Relaxed structures: R-3m Ba2PCl(0001) on Fd-3m Si(100)

8 cells of Ba2PCl(0001) on 10 of Si(100), with [01-10] along [011]; the film is strained by +3.4% and −4.5% in the plane and +1.2% along its normal. The learned potential PET-MAD placed the film on the substrate, for up to three pairs of terminations. DFT then relaxed up to 6 Å on each side of the interface, with the rest of the substrate held and the rest of the film rigid, and the same atoms of each slab alone.

The interface (48 Ba, 24 Cl, 20 H, 24 P and 170 Si atoms), relaxed in r2SCAN+rVV10:
286
Lattice="7.6806 0 0 0 19.2015 0 0 0 60.48" pbc="T T F"
H 1.923 1.659 6.956
H 5.763 1.659 6.956
H 1.923 5.5 6.956
H 5.763 5.5 6.956
H 1.923 9.34 6.956
H 5.763 9.34 6.956
H 1.923 13.18 6.956
H 5.763 13.18 6.956
H 1.923 17.021 6.956
H 5.763 17.021 6.956
H 1.915 3.691 8.106
H 5.755 3.691 8.106
H 1.915 7.531 8.106
H 5.755 7.531 8.106
H 1.915 11.371 8.106
H 5.755 11.371 8.106
H 1.915 15.211 8.106
H 5.755 15.211 8.106
H 1.915 19.052 8.106
H 5.755 19.052 8.106
Si 1.92 2.223 8.33
Si 5.76 2.223 8.33
Si 1.92 6.063 8.33
Si 5.76 6.063 8.33
Si 1.92 9.904 8.33
Si 5.76 9.904 8.33
Si 1.92 13.744 8.33
Si 5.76 13.744 8.33
Si 1.92 17.584 8.33
Si 5.76 17.584 8.33
Si 3.839 1.895 9.621
Si 7.679 1.895 9.621
Si 3.839 5.736 9.621
Si 7.679 5.736 9.621
Si 3.839 9.576 9.621
Si 7.679 9.576 9.621
Si 3.839 13.416 9.621
Si 7.679 13.416 9.621
Si 3.839 17.257 9.621
Si 7.679 17.257 9.621
Si 0 3.818 10.977
Si 3.841 3.818 10.977
Si 0 7.658 10.977
Si 3.841 7.658 10.977
Si 0 11.498 10.977
Si 3.841 11.498 10.977
Si 0 15.339 10.977
Si 3.841 15.339 10.977
Si 0 19.179 10.977
Si 3.841 19.179 10.977
Si 1.92 0.002 12.333
Si 5.76 0.002 12.333
Si 1.92 3.842 12.333
Si 5.76 3.842 12.333
Si 1.92 7.683 12.333
Si 5.76 7.683 12.333
Si 1.92 11.523 12.333
Si 5.76 11.523 12.333
Si 1.92 15.363 12.333
Si 5.76 15.363 12.333
Si 1.92 1.92 13.688
Si 5.76 1.92 13.688
Si 1.92 5.76 13.688
Si 5.76 5.76 13.688
Si 1.92 9.601 13.688
Si 5.76 9.601 13.688
Si 1.92 13.441 13.688
Si 5.76 13.441 13.688
Si 1.92 17.281 13.688
Si 5.76 17.281 13.688
Si 0 1.92 15.046
Si 3.84 1.92 15.046
Si 0 5.76 15.046
Si 3.84 5.76 15.046
Si 0 9.601 15.046
Si 3.84 9.601 15.046
Si 0 13.441 15.046
Si 3.84 13.441 15.046
Si 0 17.281 15.046
Si 3.84 17.281 15.046
Si 0 0 16.403
Si 3.84 0 16.403
Si 0 3.84 16.403
Si 3.84 3.84 16.403
Si 0 7.681 16.403
Si 3.84 7.681 16.403
Si 0 11.521 16.403
Si 3.84 11.521 16.403
Si 0 15.361 16.403
Si 3.84 15.361 16.403
Si 1.92 0 17.761
Si 5.76 0 17.761
Si 1.92 3.84 17.761
Si 5.76 3.84 17.761
Si 1.92 7.681 17.761
Si 5.76 7.681 17.761
Si 1.92 11.521 17.761
Si 5.76 11.521 17.761
Si 1.92 15.361 17.761
Si 5.76 15.361 17.761
Si 1.92 1.92 19.119
Si 5.76 1.92 19.119
Si 1.92 5.76 19.119
Si 5.76 5.76 19.119
Si 1.92 9.601 19.119
Si 5.76 9.601 19.119
Si 1.92 13.441 19.119
Si 5.76 13.441 19.119
Si 1.92 17.281 19.119
Si 5.76 17.281 19.119
Si 0 1.92 20.477
Si 3.84 1.92 20.477
Si 0 5.76 20.477
Si 3.84 5.76 20.477
Si 0 9.601 20.477
Si 3.84 9.601 20.477
Si 0 13.441 20.477
Si 3.84 13.441 20.477
Si 0 17.281 20.477
Si 3.84 17.281 20.477
Si 0 0 21.834
Si 3.84 0 21.834
Si 0 3.84 21.834
Si 3.84 3.84 21.834
Si 0 7.681 21.834
Si 3.84 7.681 21.834
Si 0 11.521 21.834
Si 3.84 11.521 21.834
Si 0 15.361 21.834
Si 3.84 15.361 21.834
Si 1.92 0 23.192
Si 5.76 0 23.192
Si 1.92 3.84 23.192
Si 5.76 3.84 23.192
Si 1.92 7.681 23.192
Si 5.76 7.681 23.192
Si 1.92 11.521 23.192
Si 5.76 11.521 23.192
Si 1.92 15.361 23.192
Si 5.76 15.361 23.192
Si 1.92 1.92 24.55
Si 5.76 1.92 24.55
Si 1.92 5.76 24.55
Si 5.76 5.76 24.55
Si 1.92 9.601 24.55
Si 5.76 9.601 24.55
Si 1.92 13.441 24.55
Si 5.76 13.441 24.55
Si 1.92 17.281 24.55
Si 5.76 17.281 24.55
Si 0.005 5.755 25.847
Si 0.013 9.59 25.834
Si 0.017 13.447 25.844
Si 0.011 17.271 25.842
Si 0.008 1.917 25.851
Si 3.827 1.933 25.991
Si 3.813 5.762 25.998
Si 3.821 9.587 25.984
Si 3.833 13.43 25.987
Si 3.824 17.291 25.991
Si 0.114 11.514 27.116
Si 0.026 3.836 27.16
Si 0.058 7.677 27.151
Si 0.02 15.373 27.172
Si 0.022 19.177 27.153
Si 3.812 0.01 27.408
Si 3.723 3.843 27.424
Si 3.735 7.68 27.423
Si 3.785 11.505 27.393
Si 3.852 15.365 27.396
Si 5.813 3.838 28.541
Si 5.842 7.689 28.512
Si 5.902 11.528 28.458
Si 5.876 19.098 28.593
Si 1.804 0.121 28.732
Si 1.852 15.254 28.699
Si 5.888 15.43 28.656
Si 1.71 3.856 28.783
Si 1.732 7.682 28.793
Si 1.799 11.493 28.751
Si 0.953 17.273 29.465
Si 6.524 1.886 29.631
Si 6.592 9.62 29.616
Si 6.677 13.426 29.592
Si 6.541 5.77 29.657
Si 1.343 13.408 30.123
Si 6.341 17.29 30.101
Si 1.227 1.955 30.187
Si 1.248 5.764 30.18
Si 1.273 9.608 30.175
Cl 5.127 9.8 31.305
Cl 5.077 1.649 31.361
Cl 5.04 5.818 31.387
Cl 5.809 13.251 31.595
Ba 3.679 17.942 33.128
Ba 3.451 3.543 33.226
Ba 7.364 15.443 33.206
Ba 7.449 1.051 33.293
Ba 3.406 8.17 33.272
Ba 7.356 10.699 33.311
Ba 3.353 12.949 33.308
Ba 7.424 5.873 33.383
P 2.343 15.516 34.814
P 2.394 1.029 34.932
P 6.17 17.844 34.934
P 6.172 3.435 34.95
P 6.131 8.269 34.973
P 2.323 5.831 35.108
P 2.28 10.614 35.053
P 6.123 13.083 35.066
Ba 4.962 1.059 36.645
Ba 4.907 15.469 36.632
Ba 1.132 17.84 36.596
Ba 1.105 3.406 36.687
Ba 4.958 5.847 36.684
Ba 1.055 8.254 36.729
Ba 4.92 10.64 36.687
Ba 1.077 13.086 36.673
Cl 7.538 1.044 38.729
Cl 3.698 3.444 38.729
Cl 7.538 5.844 38.729
Cl 3.698 8.244 38.729
Cl 7.538 10.645 38.729
Cl 3.698 13.045 38.729
Cl 7.538 15.445 38.729
Cl 3.698 17.845 38.729
Ba 2.384 1.045 40.796
Ba 6.224 3.446 40.796
Ba 2.384 5.846 40.796
Ba 6.224 8.246 40.796
Ba 2.384 10.646 40.796
Ba 6.224 13.046 40.796
Ba 2.384 15.447 40.796
Ba 6.224 17.847 40.796
P 4.981 1.046 42.496
P 1.141 3.446 42.496
P 4.981 5.846 42.496
P 1.141 8.246 42.496
P 4.981 10.646 42.496
P 1.141 13.047 42.496
P 4.981 15.447 42.496
P 1.141 17.847 42.496
Ba 7.576 1.044 44.193
Ba 3.735 3.445 44.193
Ba 7.576 5.845 44.193
Ba 3.735 8.245 44.193
Ba 7.576 10.645 44.193
Ba 3.735 13.045 44.193
Ba 7.576 15.445 44.193
Ba 3.735 17.846 44.193
Cl 2.418 1.044 46.265
Cl 6.258 3.444 46.265
Cl 2.418 5.844 46.265
Cl 6.258 8.244 46.265
Cl 2.418 10.645 46.265
Cl 6.258 13.045 46.265
Cl 2.418 15.445 46.265
Cl 6.258 17.845 46.265
Ba 4.968 1.043 48.377
Ba 1.211 3.445 48.351
Ba 4.968 5.843 48.377
Ba 1.211 8.245 48.351
Ba 4.968 10.644 48.377
Ba 1.211 13.046 48.351
Ba 4.968 15.444 48.377
Ba 1.211 17.846 48.351
P 7.636 1.045 50.026
P 7.636 5.846 50.026
P 7.636 10.646 50.026
P 7.636 15.447 50.026
P 3.807 3.445 50.076
P 3.807 8.245 50.076
P 3.807 13.046 50.076
P 3.807 17.846 50.076
Ba 6.516 3.444 51.683
Ba 6.516 8.245 51.683
Ba 6.516 13.045 51.683
Ba 6.516 17.845 51.683
Ba 2.472 1.044 51.833
Ba 2.472 5.844 51.833
Ba 2.472 10.644 51.833
Ba 2.472 15.445 51.833
Cl 1.308 3.447 53.567
Cl 1.308 8.247 53.567
Cl 1.308 13.047 53.567
Cl 1.308 17.848 53.567

The strained slab of R-3m Ba2PCl(0001) alone (48 Ba, 24 Cl and 24 P atoms), relaxed in r2SCAN+rVV10:
96
Lattice="7.6806 0 0 0 19.2015 0 0 0 35.84" pbc="T T F"
Cl 4.76 0.917 6.89
Cl 4.773 5.732 6.89
Cl 4.738 10.523 6.898
Cl 0.869 13.052 6.894
Ba 3.62 3.381 8.61
Ba 3.625 8.154 8.591
Ba 7.318 10.7 8.616
Ba 3.47 12.792 8.608
Ba 7.267 0.982 8.748
Ba 7.274 5.778 8.729
Ba 7.39 15.22 8.734
Ba 3.553 17.897 8.719
P 2.313 15.386 10.323
P 2.275 0.969 10.389
P 6.137 3.359 10.416
P 2.28 5.742 10.352
P 6.149 8.159 10.375
P 2.275 10.537 10.406
P 6.111 12.976 10.443
P 6.138 17.768 10.36
Ba 1.087 8.16 12.044
Ba 4.894 0.974 12.12
Ba 1.099 3.392 12.076
Ba 4.882 5.794 12.084
Ba 4.913 10.542 12.076
Ba 1.097 12.937 12.081
Ba 4.887 15.347 12.071
Ba 1.072 17.746 12.074
Cl 7.509 0.964 14.154
Cl 3.669 3.364 14.154
Cl 7.509 5.764 14.154
Cl 3.669 8.164 14.154
Cl 7.509 10.564 14.154
Cl 3.669 12.964 14.154
Cl 7.509 15.365 14.154
Cl 3.669 17.765 14.154
Ba 2.354 0.965 16.221
Ba 6.194 3.365 16.221
Ba 2.354 5.766 16.221
Ba 6.194 8.166 16.221
Ba 2.354 10.566 16.221
Ba 6.194 12.966 16.221
Ba 2.354 15.366 16.221
Ba 6.194 17.767 16.221
P 4.952 0.965 17.92
P 1.112 3.366 17.92
P 4.952 5.766 17.92
P 1.112 8.166 17.92
P 4.952 10.566 17.92
P 1.112 12.966 17.92
P 4.952 15.367 17.92
P 1.112 17.767 17.92
Ba 7.546 0.964 19.618
Ba 3.706 3.364 19.618
Ba 7.546 5.765 19.618
Ba 3.706 8.165 19.618
Ba 7.546 10.565 19.618
Ba 3.706 12.965 19.618
Ba 7.546 15.365 19.618
Ba 3.706 17.765 19.618
Cl 2.389 0.964 21.69
Cl 6.229 3.364 21.69
Cl 2.389 5.764 21.69
Cl 6.229 8.164 21.69
Cl 2.389 10.564 21.69
Cl 6.229 12.964 21.69
Cl 2.389 15.365 21.69
Cl 6.229 17.765 21.69
Ba 4.939 0.963 23.802
Ba 1.182 3.365 23.776
Ba 4.939 5.763 23.802
Ba 1.182 8.165 23.776
Ba 4.939 10.563 23.802
Ba 1.182 12.966 23.776
Ba 4.939 15.364 23.802
Ba 1.182 17.766 23.776
P 7.606 0.965 25.451
P 3.778 3.365 25.5
P 7.606 5.766 25.451
P 3.778 8.165 25.5
P 7.606 10.566 25.451
P 3.778 12.966 25.5
P 7.606 15.366 25.451
P 3.778 17.766 25.5
Ba 6.487 3.364 27.108
Ba 6.487 8.165 27.108
Ba 6.487 12.965 27.108
Ba 6.487 17.765 27.108
Ba 2.443 0.963 27.258
Ba 2.443 5.764 27.258
Ba 2.443 10.564 27.258
Ba 2.443 15.365 27.258
Cl 1.279 3.366 28.992
Cl 1.279 8.167 28.992
Cl 1.279 12.967 28.992
Cl 1.279 17.768 28.992
